Relaxed point defects in ZnGa2S4 (I-4)

Each is one defect in a periodic cell, named by the atoms that it adds and removes. Nearby atoms may have rearranged, and its site needn't be the most stable one. Unless it was free, the lattice is the bulk crystal's, which may come from another functional.

S in place of one Zn atom (Ga16S33Zn7, charge +2), loosely relaxed in r2SCAN+rVV10:
56
Lattice="-10.5522 0 0 0 -10.5522 0 -5.2761 -5.2761 10.3449" pbc="T T T"
Ga -7.901 -2.665 0.048
Ga -2.659 -7.84 0.143
S -6.663 -1.28 1.341
S -3.893 -9.268 1.365
S -6.631 -6.54 1.358
S -1.333 -6.541 1.386
S -3.918 -4.017 1.363
S -9.219 -3.948 1.364
S -1.567 -1.37 1.418
S -9.047 -9.124 1.451
Ga -5.277 -7.902 2.595
Ga -10.579 -2.648 2.646
Ga -5.286 -2.638 2.576
Ga -10.541 -7.867 2.666
S -9.229 -11.793 3.802
S -3.923 -11.795 3.771
S -11.893 -9.285 3.809
S -6.612 -9.31 3.79
S -3.919 -6.52 3.791
S -6.639 -4.014 3.783
S -9.195 -6.5 3.867
S -11.903 -4.038 3.858
Zn -7.902 -13.173 5.143
Ga -5.279 -5.262 5.112
Zn -2.651 -13.158 5.16
Ga -10.562 -10.545 5.174
Ga -5.263 -10.548 5.157
Zn -7.907 -7.953 5.154
Zn -2.638 -7.897 5.158
Ga -10.539 -5.253 5.228
S -11.806 -11.891 6.533
S -6.513 -11.906 6.522
S -9.293 -9.22 6.533
S -4.014 -9.2 6.523
S -6.465 -6.67 6.489
S -4.079 -3.888 6.497
S -11.836 -6.591 6.567
S -9.22 -3.934 6.585
Ga -13.198 -10.553 7.735
Ga -7.893 -10.561 7.723
Ga -7.927 -5.447 7.657
Ga -13.184 -5.147 7.675
S -14.59 -6.638 8.91
S -11.865 -14.416 8.984
S -9.189 -11.99 8.974
S -14.548 -11.926 8.969
S -6.575 -9.165 8.966
S -11.878 -9.148 8.972
S -9.279 -6.671 8.977
S -6.419 -14.654 9.106
Zn -10.565 -15.809 10.316
Ga -13.162 -13.099 10.322
Zn -10.545 -10.57 10.307
Zn -5.266 -10.533 10.313
Ga -7.992 -8.009 10.296
S -5.286 -5.358 10.326

S in place of one Zn atom (Ga16S33Zn7, charge +1, atomic moments summing to 0.7 μB), loosely relaxed in r2SCAN+rVV10:
56
Lattice="-10.5522 0 0 0 -10.5522 0 -5.2761 -5.2761 10.3449" pbc="T T T"
Zn -5.302 -10.498 0.014
Ga -7.903 -7.871 0.01
S -0.448 -0.213 0.047
Ga -2.675 -7.827 0.161
S -9.204 -3.866 1.303
S -3.918 -9.23 1.414
S -1.299 -6.554 1.393
S -6.63 -6.54 1.361
S -3.912 -4.033 1.369
S -6.64 -1.3 1.35
S -1.681 -1.283 1.411
S -9.003 -9.194 1.453
Ga -10.452 -7.912 2.606
Ga -5.306 -7.881 2.638
Ga -5.29 -2.66 2.581
Ga -10.532 -2.595 2.615
S -9.206 -11.754 3.797
S -3.93 -11.831 3.795
S -11.86 -9.268 3.795
S -6.609 -9.31 3.835
S -9.144 -6.492 3.81
S -3.934 -6.51 3.83
S -11.89 -3.979 3.786
S -6.631 -4.02 3.814
Zn -7.898 -13.161 5.146
Ga -10.509 -5.237 5.12
Zn -13.195 -13.184 5.185
Ga -5.244 -10.563 5.172
Ga -10.561 -10.529 5.175
Zn -13.159 -7.889 5.16
Zn -7.901 -7.919 5.171
Ga -5.267 -5.245 5.176
S -11.79 -11.893 6.525
S -6.512 -11.91 6.542
S -9.278 -9.216 6.534
S -3.981 -9.229 6.504
S -11.751 -6.562 6.468
S -6.5 -6.627 6.54
S -9.27 -3.904 6.532
S -4.012 -3.924 6.545
Ga -7.882 -10.548 7.738
Ga -7.999 -5.389 7.668
Ga -13.123 -5.245 7.734
Ga -13.178 -10.567 7.76
S -14.387 -6.793 8.758
S -11.832 -14.397 8.986
S -9.181 -11.981 8.978
S -14.542 -11.926 8.99
S -11.8 -9.214 8.97
S -6.578 -9.133 8.979
S -9.35 -6.661 8.969
S -6.648 -14.642 9.175
Zn -10.534 -10.606 10.315
Zn -15.809 -10.519 10.322
Ga -8.065 -8.011 10.262
Ga -13.124 -7.884 10.273

S in place of one Zn atom (Ga16S33Zn7, charge +3, atomic moments summing to 0.7 μB), loosely relaxed in r2SCAN+rVV10:
56
Lattice="-10.5522 0 0 0 -10.5522 0 -5.2761 -5.2761 10.3449" pbc="T T T"
Ga -7.865 -7.802 0.043
Ga -2.66 -7.852 0.144
Ga -7.88 -2.713 0.108
S -1.363 -1.317 1.197
S -6.59 -6.465 1.346
S -3.861 -3.971 1.333
S -3.911 -9.266 1.366
S -1.284 -6.605 1.389
S -9.201 -4.01 1.382
S -6.662 -1.289 1.357
S -8.85 -9.133 1.654
Ga -5.258 -7.844 2.563
Ga -5.272 -2.647 2.576
Ga -10.482 -7.887 2.717
Ga -10.458 -2.679 2.7
S -3.911 -11.784 3.74
S -9.194 -11.772 3.828
S -11.873 -9.309 3.812
S -6.632 -9.232 3.778
S -3.897 -6.507 3.793
S -11.928 -3.979 3.821
S -6.63 -4.026 3.769
S -9.212 -6.453 3.918
Ga -5.271 -10.572 5.121
Zn -2.637 -7.919 5.142
Ga -5.279 -5.271 5.109
Zn -7.894 -2.654 5.147
Zn -2.671 -13.135 5.177
Ga -10.575 -10.561 5.207
Zn -7.939 -7.914 5.196
Ga -10.604 -5.227 5.235
S -6.504 -11.921 6.498
S -9.301 -9.227 6.548
S -4.024 -9.218 6.497
S -6.47 -6.665 6.501
S -4.112 -3.873 6.501
S -11.814 -11.909 6.562
S -11.899 -6.571 6.582
S -9.268 -3.91 6.577
Ga -7.968 -5.432 7.616
Ga -13.233 -10.583 7.749
Ga -7.888 -10.583 7.699
Ga -13.233 -5.114 7.695
S -6.558 -9.186 8.926
S -11.911 -9.127 8.946
S -9.324 -6.658 8.936
S -11.902 -14.423 9.014
S -14.56 -11.964 9.008
S -9.179 -12 8.965
S -14.73 -6.654 9.004
S -6.484 -14.692 9.069
Ga -8.023 -8.02 10.165
Zn -10.581 -15.809 10.319
Zn -5.291 -10.553 10.312
Zn -10.505 -10.532 10.262
S -5.371 -5.439 10.289

S in place of one Ga atom (Ga15S33Zn8, charge +3), loosely relaxed in r2SCAN+rVV10:
56
Lattice="-10.5522 0 0 0 -10.5522 0 -5.2761 -5.2761 10.3449" pbc="T T T"
Zn -5.294 -5.233 0.018
Ga -7.891 -2.64 0.01
Ga -2.663 -2.635 0.013
Zn -5.27 -0.03 0.014
S -3.89 -9.292 1.402
S -6.656 -6.538 1.408
S -9.129 -3.974 1.407
S -3.891 -3.98 1.372
S -6.665 -1.29 1.365
S -1.413 -1.302 1.399
S -9.298 -9.143 1.489
S -1.254 -6.704 1.484
S -10.556 -7.915 2.588
Ga -5.274 -7.918 2.595
Ga -10.552 -2.639 2.585
Ga -5.278 -2.634 2.593
S -11.777 -9.177 3.696
S -9.331 -6.662 3.68
S -9.174 -11.806 3.769
S -3.925 -11.798 3.801
S -6.611 -9.337 3.774
S -3.937 -6.494 3.766
S -11.934 -4.024 3.767
S -6.626 -4.025 3.802
Zn -7.875 -13.177 5.152
Ga -10.416 -10.632 5.212
Ga -5.271 -10.579 5.16
Zn -7.82 -8.06 5.218
Zn -2.727 -7.782 5.21
Ga -5.275 -5.253 5.152
Ga -10.697 -5.202 5.213
Zn -2.675 -2.648 5.151
S -11.818 -11.868 6.475
S -6.522 -11.893 6.544
S -3.996 -9.212 6.483
S -6.548 -6.622 6.479
S -9.276 -3.976 6.462
S -4.027 -3.936 6.535
S -9.301 -9.206 6.563
S -11.807 -6.627 6.566
Ga -13.174 -10.524 7.74
Ga -7.928 -5.316 7.74
Ga -7.881 -10.567 7.783
Ga -13.226 -5.261 7.784
S -11.882 -14.451 9.05
S -6.567 -14.44 8.951
S -14.546 -11.937 8.96
S -9.236 -11.915 9.049
S -11.849 -9.159 8.975
S -6.572 -9.179 9.032
S -9.262 -6.666 8.981
S -14.54 -6.645 9.035
Ga -7.999 -13.33 10.292
Ga -13.116 -13.049 10.309
Zn -15.681 -10.438 10.287
Zn -5.412 -5.363 10.295

S in place of one Ga atom (Ga15S33Zn8, charge +1), loosely relaxed in r2SCAN+rVV10:
56
Lattice="-10.5522 0 0 0 -10.5522 0 -5.2761 -5.2761 10.3449" pbc="T T T"
Zn -5.287 -5.241 0.019
Ga -7.89 -2.638 0
Ga -2.663 -2.645 0.007
Zn -5.273 -0.027 0.01
S -9.237 -9.205 1.313
S -3.906 -9.269 1.383
S -1.237 -6.716 1.414
S -6.659 -6.574 1.357
S -9.151 -3.96 1.373
S -3.899 -3.973 1.384
S -6.662 -1.295 1.372
S -1.393 -1.316 1.357
S -10.507 -7.975 2.524
Ga -5.288 -7.914 2.605
Ga -10.555 -2.636 2.6
Ga -5.281 -2.633 2.622
S -9.228 -11.795 3.815
S -3.941 -11.807 3.843
S -12.113 -9.502 3.808
S -6.637 -9.283 3.818
S -3.942 -6.525 3.804
S -9.014 -6.29 3.814
S -11.896 -4.015 3.816
S -6.623 -4.008 3.844
Zn -2.641 -7.93 5.142
Zn -13.191 -13.197 5.192
Zn -7.931 -13.169 5.188
Ga -10.601 -10.566 5.166
Ga -5.288 -10.532 5.177
Zn -7.927 -7.857 5.153
Ga -5.282 -5.285 5.181
Ga -10.522 -5.248 5.163
S -6.536 -11.875 6.538
S -9.313 -9.202 6.489
S -4.031 -9.192 6.541
S -11.785 -6.631 6.485
S -4.018 -3.953 6.537
S -11.809 -11.909 6.571
S -6.52 -6.623 6.561
S -9.308 -3.909 6.568
Ga -13.19 -10.531 7.742
Ga -7.926 -10.534 7.734
Ga -13.174 -5.301 7.717
Ga -7.924 -5.281 7.747
S -11.85 -14.474 8.994
S -6.567 -14.438 8.971
S -14.545 -11.937 8.959
S -9.224 -11.901 9.047
S -11.845 -9.165 8.979
S -6.591 -9.198 9.026
S -14.507 -6.659 8.99
S -9.256 -6.662 8.985
Ga -7.955 -13.275 10.325
Ga -13.135 -13.124 10.273
Zn -15.739 -10.499 10.315
Zn -5.351 -5.356 10.28

S in place of one Ga atom (Ga15S33Zn8, charge +2, atomic moments summing to 0.7 μB), relaxed in r2SCAN+rVV10:
56
Lattice="-10.5522 0 0 0 -10.5522 0 -5.2761 -5.2761 10.3449" pbc="T T T"
Zn -5.304 -5.259 0.01
Ga -7.909 -2.654 -0.001
Ga -2.68 -2.658 0.012
Zn -5.294 -0.044 0.017
S -3.925 -9.288 1.391
S -9.325 -9.233 1.366
S -1.321 -6.74 1.393
S -6.683 -6.564 1.377
S -9.148 -3.994 1.377
S -3.913 -3.996 1.38
S -6.682 -1.315 1.372
S -1.416 -1.338 1.386
S -10.59 -7.989 2.485
Ga -5.309 -7.922 2.601
Ga -10.558 -2.671 2.589
Ga -5.296 -2.651 2.605
S -11.834 -9.254 3.628
S -9.179 -11.832 3.776
S -3.95 -11.81 3.806
S -6.652 -9.287 3.819
S -3.961 -6.499 3.771
S -11.884 -4.05 3.817
S -6.637 -4.029 3.848
S -8.993 -6.296 3.951
Ga -5.294 -10.551 5.149
Zn -2.654 -7.794 5.148
Zn -2.649 -2.658 5.135
Zn -7.906 -13.186 5.209
Ga -10.436 -10.587 5.164
Zn -7.868 -7.878 5.22
Ga -5.279 -5.273 5.193
Ga -10.528 -5.202 5.241
S -11.816 -11.845 6.448
S -3.964 -9.204 6.441
S -6.525 -11.873 6.547
S -9.295 -9.192 6.529
S -11.776 -6.618 6.533
S -4 -3.942 6.534
S -6.483 -6.617 6.595
S -9.298 -3.875 6.614
Ga -13.173 -10.52 7.727
Ga -7.915 -10.558 7.767
Ga -13.198 -5.293 7.757
Ga -7.916 -5.28 7.76
S -14.543 -11.936 8.937
S -11.885 -14.465 9.036
S -6.563 -14.437 8.978
S -9.265 -11.923 9.024
S -11.846 -9.164 8.975
S -6.588 -9.205 9.036
S -14.534 -6.674 8.997
S -9.258 -6.659 8.99
Ga -8.014 -13.313 10.29
Ga -13.161 -13.101 10.299
Zn -15.737 -10.512 10.311
Zn -5.404 -5.399 10.277

Zn in place of one S atom (Ga16S31Zn9, charge +2), loosely relaxed in r2SCAN+rVV10:
56
Lattice="-10.5522 0 0 0 -10.5522 0 -5.2761 -5.2761 10.3449" pbc="T T T"
Ga -2.579 -2.693 0.048
Ga -7.923 -2.604 0.011
Zn -5.224 -5.361 0.072
S -9.145 -9.309 1.317
S -3.847 -9.31 1.288
S -1.374 -6.627 1.327
S -9.186 -3.941 1.335
S -6.658 -6.631 1.356
S -3.883 -3.991 1.381
S -6.636 -1.32 1.356
S -1.378 -1.28 1.356
Ga -10.541 -7.984 2.523
Ga -5.229 -7.981 2.512
Ga -10.524 -2.57 2.623
Ga -5.256 -2.647 2.61
S -9.231 -6.528 3.731
S -3.944 -11.799 3.842
S -6.614 -9.33 3.76
S -3.906 -6.58 3.753
S -11.87 -4.012 3.784
S -6.59 -4.038 3.832
S -9.171 -11.755 3.896
S -11.78 -9.345 3.89
Zn -7.616 -7.616 4.839
Zn -13.142 -13.173 5.143
Zn -2.674 -8.003 5.087
Ga -10.509 -5.253 5.105
Ga -5.19 -5.286 5.129
Ga -5.3 -10.555 5.188
Zn -7.875 -2.645 5.175
Ga -10.454 -10.508 5.354
S -6.681 -11.752 6.549
S -4.014 -9.224 6.531
S -11.75 -6.701 6.454
S -6.461 -6.65 6.514
S -9.286 -3.968 6.51
S -3.915 -3.996 6.495
S -11.777 -11.918 6.574
Zn -10.221 -8.407 7.449
Ga -13.243 -10.634 7.72
Ga -8.162 -10.42 7.688
Ga -7.878 -5.291 7.68
Ga -13.149 -5.329 7.779
S -11.816 -14.478 8.947
S -6.56 -14.487 8.917
S -6.645 -9.178 8.928
S -14.52 -6.705 8.941
S -9.226 -6.739 8.938
S -14.558 -11.962 8.986
S -9.304 -11.958 8.962
S -11.848 -9.263 9.004
Ga -13.185 -13.227 10.307
Ga -7.888 -13.207 10.266
Zn -5.31 -10.551 10.313
Zn -10.58 -5.297 10.331
Zn -5.271 -5.3 10.299

Zn in place of one S atom (Ga16S31Zn9, charge +4), loosely relaxed in r2SCAN+rVV10:
56
Lattice="-10.5522 0 0 0 -10.5522 0 -5.2761 -5.2761 10.3449" pbc="T T T"
Ga -2.598 -8.007 0.028
Zn -5.315 -10.481 0.05
Zn -5.155 -5.387 0.078
Ga -2.565 -2.749 0.067
Ga -7.944 -2.608 0.051
S -9.122 -9.307 1.326
S -6.64 -6.606 1.34
S -1.353 -6.592 1.315
S -6.623 -1.318 1.347
S -1.349 -1.335 1.335
S -3.846 -9.318 1.384
S -9.09 -4.046 1.365
S -3.856 -4.022 1.384
Ga -10.503 -7.948 2.476
Ga -5.244 -7.946 2.537
Ga -10.525 -2.716 2.504
Ga -5.255 -2.658 2.592
S -9.202 -11.816 3.725
S -3.901 -11.818 3.796
S -6.62 -9.339 3.757
S -11.915 -9.23 3.765
S -9.229 -6.551 3.766
S -3.926 -6.526 3.75
S -11.889 -4.046 3.761
S -6.61 -4.043 3.792
Ga -10.922 -10.896 4.763
Zn -7.559 -7.59 4.824
Ga -5.241 -10.546 5.123
Zn -2.764 -7.965 5.096
Ga -5.222 -5.258 5.13
Ga -10.486 -5.216 5.078
Zn -7.953 -2.687 5.113
Zn -2.65 -2.705 5.135
S -6.531 -11.926 6.427
S -11.91 -6.54 6.395
S -11.745 -11.944 6.521
S -4.032 -9.221 6.533
S -6.457 -6.632 6.532
S -9.309 -3.94 6.523
S -4.032 -3.917 6.525
Ga -13.237 -10.636 7.657
Ga -7.823 -5.213 7.657
Ga -13.255 -5.206 7.812
Zn -10.799 -7.641 7.993
Ga -7.519 -10.906 8.096
S -11.811 -14.44 8.946
S -14.513 -11.975 8.948
S -6.494 -9.152 8.944
S -6.528 -14.46 8.967
S -9.224 -12.008 8.961
S -11.861 -9.307 9.042
S -14.513 -6.708 8.951
S -9.13 -6.604 9.045
Ga -13.167 -13.214 10.323
Zn -15.735 -10.587 10.343
Zn -15.799 -5.312 10.317

Zn in place of one S atom (Ga16S31Zn9, charge -2), loosely relaxed in r2SCAN+rVV10:
56
Lattice="-10.5522 0 0 0 -10.5522 0 -5.2761 -5.2761 10.3449" pbc="T T T"
Ga -2.664 -7.977 0.045
Ga -2.544 -2.69 0.031
Zn -10.522 -0.034 0
Zn -10.516 -5.29 0.109
S -6.661 -1.312 1.321
S -9.161 -9.283 1.369
S -3.944 -9.333 1.394
S -6.65 -6.626 1.356
S -1.384 -6.626 1.365
S -3.926 -3.969 1.352
S -9.101 -3.915 1.387
S -1.352 -1.3 1.391
Ga -10.579 -7.956 2.61
Ga -5.31 -7.97 2.633
Ga -5.301 -2.634 2.582
Ga -10.487 -2.576 2.664
S -9.215 -6.419 3.6
S -12.003 -9.336 3.668
S -4.011 -11.792 3.825
S -3.951 -6.527 3.793
S -11.881 -4.014 3.789
S -6.635 -3.975 3.847
S -6.686 -9.221 3.914
S -9.283 -11.737 3.955
Zn -2.626 -7.964 5.079
Ga -10.507 -5.312 5.091
Zn -2.672 -2.637 5.109
Zn -7.923 -13.099 5.23
Ga -5.369 -10.547 5.219
Ga -5.253 -5.229 5.153
Zn -8.047 -7.712 5.262
Ga -10.661 -10.351 5.414
S -11.907 -12.029 6.544
S -3.977 -9.25 6.511
S -11.778 -6.654 6.468
S -6.4 -6.572 6.523
S -9.264 -4.016 6.511
S -4.001 -3.923 6.521
S -6.599 -11.812 6.618
Zn -9.542 -8.71 6.717
Ga -13.206 -10.655 7.736
Ga -13.166 -5.289 7.704
Ga -7.853 -5.329 7.728
Ga -8.116 -10.318 7.766
S -11.82 -9.246 8.941
S -11.836 -14.493 8.979
S -6.576 -14.493 9.021
S -9.227 -12.03 9.049
S -14.492 -6.667 8.953
S -9.192 -6.723 8.982
S -14.547 -11.954 9.05
S -6.459 -9.196 9.11
Ga -13.186 -13.239 10.342
Zn -10.513 -10.647 10.326
Ga -13.159 -7.938 10.291
Zn -10.528 -5.321 10.316

Zn in place of one S atom (Ga16S31Zn9, charge -4), relaxed in r2SCAN+rVV10:
56
Lattice="-10.5522 0 0 0 -10.5522 0 -5.2761 -5.2761 10.3449" pbc="T T T"
Ga -2.649 -7.961 0.001
Zn -10.54 -5.297 0.022
Ga -2.554 -2.664 0.026
Zn -10.474 -0.086 0.013
Ga -7.839 -7.958 0.058
S -1.374 -6.614 1.334
S -6.666 -1.315 1.276
S -9.161 -9.268 1.39
S -3.888 -9.281 1.391
S -6.6 -6.575 1.434
S -9.147 -4.001 1.361
S -3.917 -3.96 1.355
S -1.339 -1.358 1.424
Ga -10.574 -7.946 2.608
Ga -5.33 -2.617 2.551
Ga -5.178 -7.885 2.655
Ga -10.553 -2.75 2.659
S -11.995 -9.366 3.62
S -9.193 -6.447 3.607
S -9.269 -11.884 3.809
S -4.015 -11.775 3.765
S -6.568 -9.218 3.817
S -6.671 -3.992 3.757
S -3.862 -6.506 3.931
S -11.905 -4.112 3.913
Zn -7.931 -13.152 5.193
Ga -5.356 -10.565 5.199
Ga -10.518 -10.434 5.234
Zn -13.046 -8.009 5.169
Zn -7.94 -7.865 5.184
Ga -10.52 -5.488 5.199
Ga -5.24 -5.1 5.18
Zn -2.767 -2.674 5.159
S -11.885 -12.02 6.465
S -3.963 -9.292 6.513
Zn -9.606 -8.714 6.533
S -11.348 -7.154 6.525
S -6.393 -6.546 6.467
S -9.257 -4.053 6.51
S -4.407 -3.527 6.502
S -6.776 -11.671 6.556
Ga -13.11 -5.176 7.271
Ga -13.167 -10.687 7.727
Ga -7.815 -5.326 7.729
Ga -8.263 -10.154 7.765
S -14.468 -6.602 8.936
S -6.541 -14.506 9.046
S -11.851 -14.421 9.021
S -9.222 -11.991 9.032
S -11.895 -9.275 9.022
S -14.5 -11.974 9.067
S -6.495 -9.163 9.065
S -9.16 -6.628 9.05
Zn -10.564 -15.771 10.312
Zn -10.516 -10.635 10.336
Ga -13.268 -7.911 10.273

Zn in place of one S atom (Ga16S31Zn9, charge +1, atomic moments summing to 0.6 μB), loosely relaxed in r2SCAN+rVV10:
56
Lattice="-10.5522 0 0 0 -10.5522 0 -5.2761 -5.2761 10.3449" pbc="T T T"
Zn -5.223 -5.37 0.035
Zn -10.503 -5.275 0.038
Ga -2.563 -2.679 0.057
S -9.157 -9.3 1.324
S -3.863 -9.305 1.285
S -6.658 -6.628 1.347
S -1.371 -6.605 1.318
S -6.631 -1.311 1.331
S -3.9 -3.985 1.368
S -9.119 -3.932 1.389
S -1.37 -1.274 1.38
Ga -10.596 -7.995 2.519
Ga -5.241 -7.976 2.517
Ga -5.281 -2.652 2.599
Ga -10.503 -2.559 2.641
S -11.955 -9.345 3.731
S -3.966 -11.815 3.836
S -6.607 -9.347 3.76
S -9.263 -6.575 3.753
S -3.946 -6.555 3.761
S -11.866 -4.019 3.777
S -9.232 -11.706 3.917
S -6.629 -3.996 3.859
Zn -7.668 -7.687 4.87
Zn -2.668 -7.97 5.079
Ga -10.53 -5.266 5.122
Ga -5.244 -5.276 5.136
Zn -13.159 -2.635 5.138
Zn -7.917 -13.115 5.206
Ga -5.295 -10.564 5.208
Ga -10.582 -10.352 5.297
S -11.805 -11.912 6.524
S -4.001 -9.222 6.526
S -11.753 -6.703 6.464
S -6.492 -6.664 6.51
S -9.281 -3.98 6.511
S -3.942 -4 6.495
S -6.665 -11.729 6.586
Zn -10.053 -8.686 7.274
Ga -13.227 -10.642 7.714
Ga -7.893 -5.308 7.709
Ga -8.057 -10.308 7.799
Ga -13.14 -5.329 7.754
S -11.814 -14.479 8.944
S -6.556 -14.503 8.935
S -9.227 -6.774 8.922
S -14.495 -6.705 8.944
S -14.545 -11.963 8.996
S -9.245 -11.949 8.964
S -11.816 -9.262 8.959
S -6.496 -9.143 9.051
Ga -13.182 -13.238 10.308
Ga -7.886 -13.206 10.274
Ga -13.166 -7.905 10.335
Zn -10.548 -5.315 10.297
Zn -5.259 -5.321 10.309

Zn in place of one S atom (Ga16S31Zn9, charge +3, atomic moments summing to 0.4 μB), loosely relaxed in r2SCAN+rVV10:
56
Lattice="-10.5522 0 0 0 -10.5522 0 -5.2761 -5.2761 10.3449" pbc="T T T"
Zn -5.31 -10.517 0.018
Ga -7.943 -2.594 0.043
Zn -5.19 -5.38 0.079
Ga -2.566 -2.732 0.057
S -9.136 -9.304 1.323
S -3.857 -9.31 1.348
S -6.659 -6.615 1.347
S -1.37 -6.61 1.329
S -9.157 -3.984 1.349
S -6.62 -1.316 1.349
S -1.374 -1.305 1.339
S -3.864 -4.017 1.376
Ga -10.534 -7.972 2.51
Ga -5.252 -7.955 2.533
Ga -5.253 -2.663 2.595
Ga -10.536 -2.622 2.577
S -3.918 -6.556 3.749
S -9.17 -11.793 3.802
S -3.913 -11.812 3.793
S -11.851 -9.327 3.806
S -6.623 -9.34 3.763
S -9.224 -6.553 3.755
S -6.602 -4.057 3.792
S -11.886 -4.027 3.766
Zn -7.624 -7.649 4.878
Ga -10.575 -10.622 5.14
Ga -5.253 -10.557 5.133
Zn -2.71 -8.009 5.055
Ga -5.21 -5.275 5.123
Ga -10.49 -5.225 5.072
Zn -7.91 -2.676 5.12
Zn -13.165 -2.648 5.133
S -11.871 -6.585 6.395
S -11.759 -11.943 6.545
S -6.55 -11.893 6.473
S -4.016 -9.226 6.517
S -6.456 -6.644 6.523
S -9.295 -3.954 6.509
S -3.989 -3.94 6.499
Ga -13.238 -10.651 7.668
Ga -7.834 -5.239 7.659
Zn -10.625 -7.896 7.779
Ga -13.226 -5.245 7.796
Ga -7.782 -10.721 7.904
S -11.816 -14.457 8.942
S -6.54 -14.467 8.95
S -6.544 -9.168 8.939
S -14.52 -6.704 8.944
S -14.534 -11.972 8.961
S -9.275 -12 8.966
S -11.879 -9.299 9.042
S -9.164 -6.649 9.002
Ga -7.882 -13.25 10.332
Ga -13.178 -13.221 10.313
Zn -15.794 -10.589 10.336
Zn -5.26 -5.307 10.313

Zn in place of one S atom (Ga16S31Zn9, charge -1, atomic moments summing to 0.6 μB), loosely relaxed in r2SCAN+rVV10:
56
Lattice="-10.5522 0 0 0 -10.5522 0 -5.2761 -5.2761 10.3449" pbc="T T T"
Ga -2.65 -7.945 0.016
Ga -2.559 -2.674 0.045
Zn -10.482 -5.293 0.126
S -6.653 -1.31 1.325
S -9.171 -9.274 1.361
S -3.941 -9.301 1.353
S -6.664 -6.613 1.354
S -1.382 -6.604 1.366
S -3.92 -3.971 1.362
S -9.086 -3.929 1.423
S -1.358 -1.283 1.39
Ga -10.599 -7.959 2.592
Ga -5.317 -7.963 2.607
Ga -5.301 -2.64 2.594
Ga -10.495 -2.57 2.651
S -12.058 -9.328 3.638
S -9.225 -6.521 3.727
S -3.991 -11.805 3.828
S -3.974 -6.531 3.784
S -11.88 -4.013 3.783
S -9.28 -11.713 3.927
S -6.671 -9.285 3.877
S -6.648 -3.966 3.869
Zn -2.654 -7.949 5.084
Ga -10.532 -5.28 5.114
Zn -2.652 -2.64 5.132
Zn -7.943 -13.08 5.236
Ga -5.329 -10.564 5.222
Zn -7.973 -7.844 5.216
Ga -5.279 -5.256 5.154
Ga -10.694 -10.308 5.272
S -11.869 -11.952 6.509
S -3.99 -9.233 6.521
S -11.787 -6.656 6.463
S -6.475 -6.602 6.528
S -9.284 -3.987 6.523
S -3.992 -3.961 6.513
S -6.594 -11.801 6.62
Zn -9.583 -8.854 6.815
Ga -13.2 -10.629 7.734
Ga -13.165 -5.307 7.726
Ga -7.884 -5.304 7.743
Ga -7.983 -10.296 7.836
S -11.805 -9.236 8.942
S -11.837 -14.482 8.964
S -6.575 -14.486 9.005
S -9.204 -11.97 9.021
S -14.538 -11.944 9.034
S -14.493 -6.683 8.963
S -9.211 -6.744 8.955
S -6.415 -9.159 9.148
Ga -13.187 -13.233 10.334
Zn -10.514 -10.634 10.34
Ga -13.154 -7.944 10.31
Zn -15.802 -5.31 10.334
Zn -10.541 -5.321 10.301

Zn in place of one S atom (Ga16S31Zn9, charge -3, atomic moments summing to 0.6 μB), loosely relaxed in r2SCAN+rVV10:
56
Lattice="-10.5522 0 0 0 -10.5522 0 -5.2761 -5.2761 10.3449" pbc="T T T"
Ga -7.852 -7.957 0.023
Zn -10.536 -5.291 0.035
Ga -2.562 -2.663 0.04
Zn -10.495 -0.079 0.025
S -6.674 -1.319 1.298
S -9.154 -9.271 1.372
S -3.927 -9.25 1.365
S -6.611 -6.57 1.393
S -1.37 -6.602 1.352
S -9.13 -3.993 1.367
S -3.914 -3.97 1.361
S -1.347 -1.353 1.433
Ga -10.57 -7.962 2.595
Ga -5.23 -7.886 2.647
Ga -5.325 -2.629 2.555
Ga -10.533 -2.72 2.659
S -12.008 -9.363 3.613
S -9.154 -6.493 3.628
S -9.276 -11.849 3.847
S -3.994 -11.791 3.761
S -6.602 -9.238 3.848
S -6.673 -3.991 3.778
S -3.897 -6.51 3.908
S -11.885 -4.116 3.894
Zn -13.039 -7.971 5.143
Zn -2.766 -2.7 5.142
Zn -7.916 -13.131 5.2
Ga -5.304 -10.558 5.187
Zn -7.928 -7.832 5.211
Ga -10.467 -5.432 5.161
Ga -5.268 -5.145 5.175
Ga -10.61 -10.471 5.256
S -11.914 -12.041 6.479
S -3.94 -9.263 6.503
S -11.343 -7.054 6.493
S -6.438 -6.558 6.51
S -9.247 -4.023 6.514
S -4.337 -3.638 6.523
S -6.663 -11.727 6.566
Zn -9.665 -8.756 6.561
Ga -13.154 -5.26 7.362
Ga -13.18 -10.676 7.731
Ga -8.115 -10.17 7.675
Ga -7.849 -5.309 7.77
S -11.87 -14.447 8.982
S -9.195 -11.922 8.98
S -11.862 -9.259 8.981
S -14.498 -6.631 8.957
S -6.564 -14.491 9.062
S -14.519 -11.964 9.055
S -6.485 -9.148 9.073
S -9.188 -6.643 9.063
Zn -10.595 -15.783 10.314
Ga -7.942 -13.189 10.341
Zn -10.507 -10.62 10.321
Ga -13.238 -7.917 10.275
